Relaxed structures from a DFT study of interstitial C at the coincidence interface of NiAl(110) with Si-terminated 3C-SiC(111)

They can include metastable forms and reference structures, such as a clean host or a free molecule. Learned potentials proposed many of the starting structures, and made any amorphous part.

A periodic cell (Al64CNi64), relaxed in r2SCAN:
129
Lattice="11.455 0 0 0 11.455 0 0 0 11.455" pbc="T T T"
C 1.431 0.005 0
Ni 5.784 0.005 0
Ni 8.533 0.005 0
Ni 11.083 0.001 0.001
Ni 2.903 2.902 0
Ni 5.749 2.909 0
Ni 8.569 2.909 -0.001
Ni 11.413 2.904 -0.001
Ni 2.87 5.731 -0.001
Ni 5.733 5.733 0
Ni 8.584 5.732 0
Ni 11.447 5.734 0
Ni 2.904 8.561 0.001
Ni 5.749 8.557 0.001
Ni 8.568 8.556 0
Ni 11.414 8.563 -0.001
Al 1.431 1.445 1.439
Al 1.431 4.295 1.418
Al 4.303 4.311 1.441
Al 7.159 4.318 1.448
Al 10.015 4.311 1.44
Al 7.159 7.147 1.448
Al 1.431 7.171 1.419
Al 4.302 7.153 1.44
Al 10.015 7.154 1.441
Al 1.432 10.02 1.439
Al 4.369 1.476 1.472
Al 7.159 1.457 1.452
Al 9.949 1.475 1.47
Al 4.368 9.991 1.47
Al 7.158 10.008 1.452
Al 9.948 9.989 1.472
Ni 2.866 2.847 2.841
Ni 11.45 2.846 2.841
Ni 2.868 8.618 2.842
Ni 11.451 8.619 2.841
Ni 2.903 0.005 2.9
Ni 5.748 0.006 2.904
Ni 8.568 0.005 2.904
Ni 11.415 0.005 2.899
Ni 5.743 2.899 2.895
Ni 8.575 2.898 2.894
Ni 0.013 5.732 2.855
Ni 2.849 5.732 2.855
Ni 5.715 5.732 2.885
Ni 8.602 5.733 2.885
Ni 5.742 8.566 2.894
Ni 8.574 8.567 2.895
Al 1.431 1.424 4.289
Al 4.302 1.446 4.307
Al 10.016 1.446 4.306
Al 7.159 1.453 4.314
Al 1.431 4.289 4.284
Al 4.273 4.302 4.297
Al 7.159 4.32 4.315
Al 10.045 4.302 4.297
Al 7.158 7.145 4.315
Al 1.431 7.175 4.284
Al 4.273 7.162 4.297
Al 10.045 7.163 4.297
Al 1.431 10.042 4.29
Al 4.302 10.02 4.306
Al 7.158 10.012 4.313
Al 10.016 10.019 4.306
Ni 2.87 0.006 5.727
Ni 5.733 0.005 5.728
Ni 8.584 0.005 5.727
Ni 11.447 0.004 5.728
Ni 0.014 2.861 5.729
Ni 2.848 2.86 5.727
Ni 5.715 2.89 5.728
Ni 8.602 2.89 5.728
Ni 0.024 5.733 5.727
Ni 2.838 5.732 5.728
Ni 5.697 5.732 5.728
Ni 8.621 5.733 5.727
Ni 0.014 8.605 5.728
Ni 2.849 8.605 5.726
Ni 5.715 8.575 5.727
Ni 8.602 8.575 5.727
Al 4.302 1.446 7.149
Al 10.016 1.445 7.149
Al 7.159 1.453 7.142
Al 7.159 4.32 7.14
Al 7.158 7.145 7.14
Al 4.301 10.02 7.148
Al 7.159 10.012 7.141
Al 10.016 10.019 7.148
Al 1.431 1.423 7.165
Al 1.431 4.29 7.171
Al 4.273 4.302 7.158
Al 10.044 4.303 7.158
Al 1.431 7.176 7.171
Al 4.273 7.163 7.157
Al 10.045 7.163 7.158
Al 1.431 10.041 7.166
Ni 2.903 0.005 8.556
Ni 5.749 0.005 8.551
Ni 8.569 0.004 8.551
Ni 11.414 0.005 8.555
Ni 2.866 2.846 8.614
Ni 11.45 2.847 8.613
Ni 5.744 2.899 8.56
Ni 8.576 2.899 8.561
Ni 0.014 5.733 8.6
Ni 2.849 5.733 8.6
Ni 5.715 5.732 8.57
Ni 8.602 5.733 8.57
Ni 2.868 8.619 8.614
Ni 5.742 8.567 8.561
Ni 8.574 8.567 8.56
Ni 11.452 8.618 8.614
Al 1.43 1.446 10.016
Al 4.37 1.477 9.983
Al 7.159 1.457 10.003
Al 9.949 1.474 9.985
Al 1.431 4.294 10.036
Al 4.302 4.311 10.014
Al 7.159 4.319 10.007
Al 10.015 4.312 10.014
Al 7.159 7.147 10.007
Al 1.432 7.171 10.037
Al 4.302 7.154 10.014
Al 10.015 7.154 10.014
Al 1.432 10.02 10.016
Al 4.368 9.99 9.985
Al 7.158 10.008 10.003
Al 9.948 9.989 9.983
Ni 3.234 0.009 11.454

A periodic cell (Al64CNi64), relaxed in r2SCAN:
129
Lattice="11.455 0 0 0 11.455 0 0 0 11.455" pbc="T T T"
Ni 5.739 2.875 0.001
Ni 8.579 2.875 0.002
Ni 2.875 5.739 0.001
Ni 5.731 5.732 0.048
Ni 8.587 5.732 0.048
Ni 11.443 5.74 0.001
Ni 2.875 8.58 0
Ni 5.732 8.588 0.048
Ni 8.587 8.588 0.047
Ni 11.442 8.581 0.001
Ni 5.738 11.444 0.001
Ni 8.578 11.443 0.001
Al 1.431 1.431 1.014
Al 4.292 1.432 1.384
Al 7.159 1.432 1.439
Al 10.025 1.432 1.384
Al 1.432 4.293 1.384
Al 4.272 4.273 1.439
Al 10.045 4.273 1.439
Al 1.431 7.16 1.439
Al 1.43 10.027 1.384
Al 4.272 10.046 1.439
Al 10.045 10.046 1.44
Al 7.159 4.281 1.458
Al 4.28 7.16 1.458
Al 7.159 7.16 1.469
Al 10.037 7.16 1.458
Al 7.159 10.038 1.458
Ni 5.697 0.025 2.87
Ni 8.62 0.025 2.869
Ni 0.051 0.053 2.87
Ni 2.81 0.051 2.869
C 1.431 1.432 2.869
Ni 0.052 2.813 2.87
Ni 2.811 2.811 2.868
Ni 5.697 2.839 2.869
Ni 8.621 2.839 2.869
Ni 0.025 5.698 2.869
Ni 2.838 5.698 2.87
Ni 5.708 5.708 2.869
Ni 8.61 5.708 2.869
Ni 0.024 8.621 2.869
Ni 2.838 8.621 2.869
Ni 5.707 8.611 2.87
Ni 8.609 8.611 2.869
Al 7.159 1.432 4.3
Al 4.272 4.273 4.299
Al 7.159 4.282 4.281
Al 10.045 4.274 4.3
Al 1.431 7.16 4.3
Al 4.28 7.16 4.281
Al 7.159 7.16 4.27
Al 10.037 7.16 4.281
Al 4.272 10.046 4.3
Al 7.159 10.038 4.281
Al 10.045 10.046 4.299
Al 4.292 1.432 4.354
Al 10.026 1.432 4.354
Al 1.432 4.293 4.355
Al 1.431 10.026 4.355
Al 1.431 1.433 4.724
Ni 5.739 2.876 5.738
Ni 8.579 2.876 5.737
Ni 2.875 5.739 5.737
Ni 5.73 5.731 5.691
Ni 8.586 5.732 5.691
Ni 11.442 5.739 5.738
Ni 2.875 8.579 5.737
Ni 5.73 8.588 5.691
Ni 8.586 8.588 5.691
Ni 11.442 8.58 5.737
Ni 5.738 11.444 5.737
Ni 8.578 11.444 5.737
Ni 2.904 2.905 5.858
Ni 11.414 2.905 5.857
Ni 2.904 11.416 5.857
Ni 11.414 11.414 5.857
Al 7.158 7.16 7.131
Al 4.33 1.433 7.193
Al 7.159 1.432 7.162
Al 9.988 1.432 7.193
Al 1.431 4.33 7.193
Al 4.334 4.335 7.178
Al 7.159 4.319 7.152
Al 9.984 4.334 7.177
Al 1.431 7.16 7.161
Al 4.317 7.159 7.151
Al 10 7.16 7.151
Al 1.431 9.989 7.192
Al 4.333 9.985 7.177
Al 7.158 10.001 7.151
Al 9.983 9.985 7.177
Al 1.431 1.432 7.275
Ni 2.906 2.908 8.597
Ni 5.759 2.884 8.597
Ni 8.559 2.885 8.597
Ni 11.41 2.907 8.598
Ni 2.883 5.76 8.597
Ni 5.754 5.755 8.597
Ni 8.563 5.755 8.597
Ni 11.434 5.76 8.597
Ni 2.883 8.56 8.596
Ni 5.754 8.565 8.596
Ni 8.564 8.564 8.596
Ni 11.434 8.56 8.597
Ni 2.907 11.412 8.596
Ni 5.759 11.435 8.597
Ni 8.558 11.435 8.597
Ni 11.411 11.411 8.597
Al 1.431 1.432 9.919
Al 4.33 1.432 10.001
Al 7.159 1.432 10.032
Al 9.987 1.432 10.001
Al 1.431 4.331 10.002
Al 4.334 4.334 10.017
Al 7.159 4.319 10.043
Al 9.984 4.335 10.017
Al 1.431 7.16 10.033
Al 4.318 7.16 10.042
Al 10 7.16 10.042
Al 1.431 9.989 10.001
Al 4.333 9.985 10.017
Al 7.159 10.001 10.042
Al 9.983 9.985 10.016
Al 7.159 7.16 10.063
Ni 2.903 2.905 11.337
Ni 11.413 2.904 11.337
Ni 2.904 11.414 11.336
Ni 11.413 11.415 11.336

A periodic cell (Al60C57Ni60Si56), relaxed in r2SCAN with the first 48 atoms held:
233
Lattice="0 8.0993 0 -14.3177 0 0 -0.8607 0.5559 22.5271" pbc="T T T"
Ni -14.124 4.299 0.047
Ni -2.781 4.528 0.047
Al -9.763 6.338 0.011
Al -7.002 6.496 0.005
Ni -11.021 0.296 0.065
Ni -5.818 0.423 0.099
Ni -11.247 4.211 0.06
Ni -5.642 4.622 0.052
Ni -8.423 0.362 0.175
Si -0.983 2.911 19.941
Si -4.018 3.498 19.939
Si -2.995 0.574 19.981
Si -6.059 1.154 20.046
Si -12.248 2.318 19.992
Si -7.07 4.089 19.998
Si -10.185 4.643 19.998
Si -13.252 5.197 19.985
Si -1.98 5.768 19.963
Si -5.034 6.35 19.972
Si -8.126 6.944 19.963
Si -11.228 7.547 19.997
Si -14.271 8.115 19.969
Si -9.154 1.729 20.083
C -5.705 2.917 20.533
C -12.92 6.954 20.512
C -13.958 1.771 20.632
C -2.678 2.324 20.575
C -11.867 4.051 20.627
C -14.94 4.632 20.563
C -3.672 5.217 20.558
C -6.752 5.821 20.614
C -9.829 6.373 20.64
C -1.64 7.537 20.566
C -7.776 0.564 20.729
C -10.888 1.192 20.685
C -8.787 3.513 20.653
C -4.682 8.102 20.661
Ni -14.864 0.825 22.399
Ni -3.714 1.017 22.411
Al -13.605 2.851 22.443
Al -10.721 2.905 22.385
Al -2.242 3.004 22.447
Ni -9.293 4.966 22.406
Al -13.447 6.874 22.447
Al -7.948 3.015 22.503
Al -5.167 3.062 22.468
Al -2.092 6.977 22.46
Al -5.022 7.127 22.519
Al -1.268 0.373 1.839
Al -12.685 0.325 1.908
Al -4.164 0.419 1.937
Ni -14.172 2.362 1.925
Ni -5.634 2.45 1.933
Ni -2.764 2.423 1.887
Ni -14.099 6.417 1.861
Ni -11.235 6.393 1.927
Ni -2.682 6.464 1.931
Ni -11.267 2.323 1.968
Ni -8.463 2.381 1.967
Al -12.696 4.371 1.982
Al -9.835 4.383 1.989
Al -7.038 4.439 1.988
Al -1.269 4.417 1.959
Al -4.165 4.458 1.987
Ni -8.414 6.455 2.029
Ni -5.585 6.5 2.017
Al -9.841 0.344 2.089
Al -7.025 0.396 2.101
Ni -14.151 0.381 3.886
Ni -2.675 0.351 3.898
Al -1.225 6.45 3.943
Ni -5.537 0.348 4.004
Ni -11.31 0.374 4.018
Al -12.728 2.382 3.98
Al -9.854 2.392 4.034
Al -6.975 2.404 4.019
Al -4.128 2.396 3.985
Al -1.284 2.384 3.959
Ni -14.139 4.408 3.983
Ni -11.291 4.4 4.007
Ni -8.427 4.415 4.003
Ni -5.563 4.442 3.979
Ni -2.681 4.431 3.98
Al -12.714 6.437 3.971
Al -9.867 6.427 4.034
Al -6.996 6.437 4.044
Al -4.106 6.451 3.977
Ni -8.423 0.364 4.088
Al -1.247 0.364 5.941
Al -12.75 0.372 5.995
Al -9.867 0.368 6.035
Al -6.935 0.362 6.03
Al -4.077 0.366 5.97
Ni -14.162 2.405 6.01
Ni -11.318 2.389 6.042
Ni -8.36 2.359 6.029
Al -12.715 4.42 6.028
Al -9.846 4.42 6.032
Al -6.976 4.401 6.031
Al -4.126 4.399 5.98
Al -1.242 4.415 5.979
Ni -14.136 6.432 6.032
Ni -5.524 6.43 6.014
Ni -2.664 6.419 5.977
Ni -11.307 6.452 6.047
Ni -5.516 2.372 6.066
Ni -2.689 2.407 6.052
Ni -8.417 6.455 6.061
Ni -2.682 4.445 7.934
Ni -5.46 0.315 8.009
Ni -2.649 0.273 7.955
Ni -14.17 0.405 8.004
Ni -11.318 0.411 8.004
Ni -8.358 0.359 7.999
Al -9.77 2.402 7.95
Ni -14.169 4.394 8.04
Ni -5.506 4.403 8.039
Al -6.937 6.427 8.035
Al -4.069 6.412 8.004
Al -12.731 2.416 8.1
Al -6.918 2.384 8.105
Al -4.077 2.358 8.136
Al -1.324 2.375 8.052
Ni -8.403 4.437 8.075
Ni -11.291 4.454 8.058
Al -1.209 6.433 8.052
Al -12.732 6.462 8.098
Al -9.864 6.474 8.073
Ni -10.924 2.485 9.928
Al -6.901 0.341 10.023
Al -4.061 0.306 10.024
Al -1.296 0.323 10.04
Al -9.773 0.359 10.013
Al -12.754 0.462 10.03
Al -12.73 4.366 10.05
Al -4.095 4.385 10.008
Al -1.353 4.423 10.008
Al -6.949 4.451 10.04
Ni -5.432 6.414 10.006
Ni -2.623 6.356 10.046
Ni -8.325 6.551 10.034
Ni -8.432 2.357 10.079
Ni -14.507 2.453 10.134
Al -9.787 4.572 10.072
Ni -11.311 6.642 10.143
Ni -5.509 2.294 10.265
Ni -14.082 6.462 10.265
C -12.641 2.375 10.682
Ni -2.78 2.307 10.795
Si -2.092 5.785 12.339
Si -5.153 6.337 12.322
Si -6.115 1.16 12.427
Si -9.183 1.746 12.379
Si -0.967 2.836 12.396
Si -13.316 5.239 12.436
Si -8.196 6.89 12.36
Si -11.24 7.453 12.406
Si -3.055 0.545 12.477
Si -12.297 2.295 12.497
Si -4.119 3.424 12.479
Si -7.177 4.018 12.49
Si -10.233 4.617 12.506
Si -14.296 8.012 12.452
C -7.829 0.556 13.029
C -10.894 1.137 13.029
C -0.7 4.611 13.012
C -3.773 5.191 13.024
C -4.765 8.072 13.041
C -13.975 1.671 13.11
C -2.706 2.298 13.058
C -5.803 2.874 13.118
C -8.865 3.452 13.119
C -11.946 4.045 13.091
C -6.82 5.774 13.071
C -9.871 6.355 13.115
C -12.922 6.926 13.13
C -1.698 7.49 13.07
Si -7.822 0.563 14.941
Si -10.882 1.14 14.945
Si -0.674 4.613 14.926
Si -3.747 5.194 14.929
Si -4.757 8.077 14.942
Si -13.967 1.704 14.98
Si -2.709 2.3 14.965
Si -5.788 2.875 15
Si -8.849 3.453 14.997
Si -11.919 4.046 14.979
Si -6.803 5.776 14.953
Si -9.86 6.357 14.983
Si -12.922 6.927 14.994
Si -1.688 7.497 14.96
C -2.369 4.047 15.546
C -12.579 0.573 15.595
C -1.354 1.142 15.579
C -4.409 1.719 15.577
C -7.483 2.296 15.614
C -10.55 2.88 15.602
C -13.624 3.46 15.569
C -5.435 4.626 15.579
C -8.495 5.202 15.6
C -11.556 5.78 15.612
C -14.633 6.35 15.571
C -3.39 6.93 15.562
C -6.453 7.518 15.573
C -9.514 8.104 15.593
Si -2.354 4.056 17.439
Si -12.578 0.578 17.478
Si -1.343 1.152 17.461
Si -4.401 1.727 17.475
Si -7.465 2.304 17.512
Si -10.534 2.885 17.501
Si -13.61 3.474 17.459
Si -5.418 4.63 17.465
Si -8.482 5.2 17.481
Si -11.552 5.78 17.491
Si -14.621 6.358 17.465
Si -3.373 6.939 17.457
Si -6.437 7.525 17.467
Si -9.507 8.11 17.485
C -3.036 0.58 18.088
C -6.099 1.148 18.127
C -12.243 2.319 18.107
C -0.993 2.898 18.059
C -4.044 3.478 18.051
C -7.115 4.058 18.102
C -10.178 4.629 18.112
C -13.25 5.202 18.083
C -2.002 5.793 18.063
C -5.071 6.378 18.082
C -8.138 6.955 18.092
C -11.197 7.532 18.11
C -14.284 8.116 18.076
C -9.165 1.737 18.163

A periodic cell (Al60C57Ni60Si56), relaxed in r2SCAN with the first 48 atoms held:
233
Lattice="0 8.0993 0 -14.3177 0 0 -0.8607 0.5559 22.5271" pbc="T T T"
Ni -14.124 4.299 0.047
Ni -2.781 4.528 0.047
Al -9.763 6.338 0.011
Al -7.002 6.496 0.005
Ni -11.021 0.296 0.065
Ni -5.818 0.423 0.099
Ni -11.247 4.211 0.06
Ni -5.642 4.622 0.052
Ni -8.423 0.362 0.175
Si -0.983 2.911 19.941
Si -4.018 3.498 19.939
Si -2.995 0.574 19.981
Si -6.059 1.154 20.046
Si -12.248 2.318 19.992
Si -7.07 4.089 19.998
Si -10.185 4.643 19.998
Si -13.252 5.197 19.985
Si -1.98 5.768 19.963
Si -5.034 6.35 19.972
Si -8.126 6.944 19.963
Si -11.228 7.547 19.997
Si -14.271 8.115 19.969
Si -9.154 1.729 20.083
C -5.705 2.917 20.533
C -12.92 6.954 20.512
C -13.958 1.771 20.632
C -2.678 2.324 20.575
C -11.867 4.051 20.627
C -14.94 4.632 20.563
C -3.672 5.217 20.558
C -6.752 5.821 20.614
C -9.829 6.373 20.64
C -1.64 7.537 20.566
C -7.776 0.564 20.729
C -10.888 1.192 20.685
C -8.787 3.513 20.653
C -4.682 8.102 20.661
Ni -14.864 0.825 22.399
Ni -3.714 1.017 22.411
Al -13.605 2.851 22.443
Al -10.721 2.905 22.385
Al -2.242 3.004 22.447
Ni -9.293 4.966 22.406
Al -13.447 6.874 22.447
Al -7.948 3.015 22.503
Al -5.167 3.062 22.468
Al -2.092 6.977 22.46
Al -5.022 7.127 22.519
Al -1.273 0.407 1.843
Al -12.697 0.367 1.913
Al -4.175 0.459 1.937
Ni -14.182 2.4 1.93
Ni -5.637 2.49 1.934
Ni -2.771 2.457 1.888
Ni -11.244 6.435 1.934
Ni -14.102 6.453 1.859
Ni -2.692 6.503 1.933
Ni -11.277 2.364 1.966
Ni -8.468 2.428 1.957
Al -12.706 4.418 1.977
Al -9.838 4.429 1.981
Al -7.04 4.483 1.991
Al -4.172 4.502 1.992
Al -1.279 4.462 1.957
Ni -8.418 6.501 2.029
Ni -5.593 6.539 2.019
Al -9.846 0.396 2.082
Al -7.029 0.451 2.1
Ni -14.172 0.488 3.912
Ni -2.696 0.463 3.901
Al -1.251 6.555 3.947
Ni -11.316 0.489 4.009
Ni -5.549 0.452 4.011
Al -12.741 2.49 3.976
Al -9.847 2.499 4.011
Al -6.997 2.511 4.029
Al -4.156 2.502 3.992
Al -1.303 2.491 3.952
Ni -14.168 4.515 3.979
Ni -11.297 4.502 3.982
Ni -8.441 4.536 3.996
Ni -2.697 4.527 3.983
Ni -5.572 4.554 3.999
Al -12.728 6.544 3.971
Al -9.884 6.535 4.031
Al -7.009 6.548 4.041
Al -4.11 6.559 3.989
Ni -8.437 0.467 4.079
Al -12.76 0.537 5.984
Al -9.869 0.532 6.031
Al -6.97 0.534 6.025
Al -4.102 0.536 5.989
Al -1.288 0.54 5.965
Ni -11.274 2.548 5.989
Ni -14.196 2.572 5.989
Ni -2.707 2.579 6.028
Al -12.729 4.597 5.996
Al -9.872 4.578 6.029
Al -7.014 4.563 6.018
Al -4.129 4.576 5.992
Al -1.272 4.591 6.001
Ni -14.172 6.62 6.018
Ni -11.32 6.633 6.047
Ni -8.445 6.615 6.047
Ni -5.546 6.6 6.011
Ni -2.678 6.609 6.022
Ni -8.419 2.533 6.066
Ni -5.56 2.557 6.093
Al -12.688 2.609 7.912
Ni -5.523 0.485 7.994
Ni -14.203 0.623 7.979
Ni -11.293 0.6 7.991
Ni -8.385 0.56 8.018
Ni -2.695 0.587 8.043
Ni -14.172 4.638 8.015
Ni -2.718 4.626 8.004
Ni -5.559 4.666 7.972
Al -6.987 6.634 8.019
Al -4.081 6.646 8.04
Al -9.841 2.611 8.077
Al -6.966 2.591 8.146
Al -4.182 2.585 8.092
Al -1.295 2.627 8.086
Ni -11.325 4.649 8.06
Ni -8.433 4.624 8.06
Al -12.764 6.693 8.069
Al -9.875 6.655 8.057
Al -1.256 6.665 8.082
Ni -13.826 2.743 9.918
Al -12.695 0.619 9.999
Al -9.832 0.603 10.026
Al -6.967 0.565 10.036
Al -1.289 0.73 10.05
Ni -11.369 2.633 10.019
Al -1.293 4.611 10.021
Al -9.871 4.702 10.049
Al -7.022 4.679 10.009
Al -4.232 4.701 10.018
Al -12.692 4.815 10.044
Ni -5.524 6.635 10.012
Ni -8.379 6.721 10.018
Al -4.186 0.543 10.081
Ni -11.275 6.83 10.085
Ni -8.467 2.553 10.184
Ni -3.136 2.687 10.241
Ni -2.612 6.618 10.161
Ni -14.203 6.871 10.236
Ni -5.72 2.62 10.704
C -1.24 2.674 10.681
Si -12.228 2.266 12.345
Si -5.14 6.299 12.328
Si -8.189 6.848 12.342
Si -9.153 1.688 12.409
Si -4.038 3.349 12.436
Si -2.061 5.755 12.383
Si -11.223 7.408 12.382
Si -14.285 7.971 12.423
Si -3.048 0.48 12.478
Si -6.106 1.073 12.498
Si -1.012 2.782 12.501
Si -7.148 3.937 12.48
Si -10.207 4.568 12.492
Si -13.292 5.164 12.47
C -10.871 1.086 13.019
C -13.925 1.649 13.038
C -0.685 4.564 13.043
C -3.755 5.135 13.009
C -6.809 5.71 13.04
C -7.814 0.496 13.057
C -2.704 2.216 13.135
C -5.758 2.817 13.1
C -8.84 3.401 13.117
C -11.914 3.99 13.078
C -9.855 6.307 13.102
C -12.911 6.88 13.115
C -1.672 7.453 13.099
C -4.752 8.01 13.077
Si -10.872 1.106 14.935
Si -13.929 1.673 14.94
Si -0.66 4.585 14.944
Si -3.731 5.154 14.925
Si -6.795 5.732 14.941
Si -7.811 0.521 14.958
Si -2.705 2.252 14.997
Si -5.763 2.837 15
Si -8.833 3.417 14.999
Si -11.901 4 14.969
Si -9.849 6.321 14.972
Si -12.91 6.893 14.981
Si -1.667 7.467 14.975
Si -4.744 8.036 14.968
C -12.564 0.541 15.585
C -1.32 1.113 15.578
C -4.407 1.68 15.602
C -7.464 2.263 15.61
C -10.534 2.844 15.6
C -13.606 3.426 15.562
C -2.359 4.014 15.558
C -5.423 4.592 15.57
C -8.484 5.168 15.595
C -11.544 5.743 15.599
C -14.615 6.32 15.583
C -3.374 6.892 15.569
C -6.445 7.473 15.578
C -9.506 8.07 15.591
Si -2.347 4.039 17.444
Si -12.57 0.559 17.472
Si -1.323 1.135 17.459
Si -4.399 1.706 17.488
Si -7.456 2.285 17.513
Si -10.525 2.865 17.5
Si -13.599 3.452 17.455
Si -5.411 4.61 17.463
Si -8.476 5.181 17.479
Si -11.544 5.758 17.483
Si -14.609 6.34 17.47
Si -3.363 6.918 17.461
Si -6.432 7.499 17.472
Si -9.503 8.089 17.484
C -3.025 0.564 18.086
C -6.096 1.127 18.132
C -12.235 2.301 18.105
C -0.984 2.883 18.059
C -4.039 3.462 18.054
C -7.108 4.042 18.1
C -10.171 4.612 18.109
C -13.24 5.183 18.082
C -1.993 5.777 18.068
C -5.065 6.359 18.082
C -8.135 6.936 18.093
C -11.193 7.514 18.107
C -14.273 8.1 18.079
C -9.158 1.72 18.161
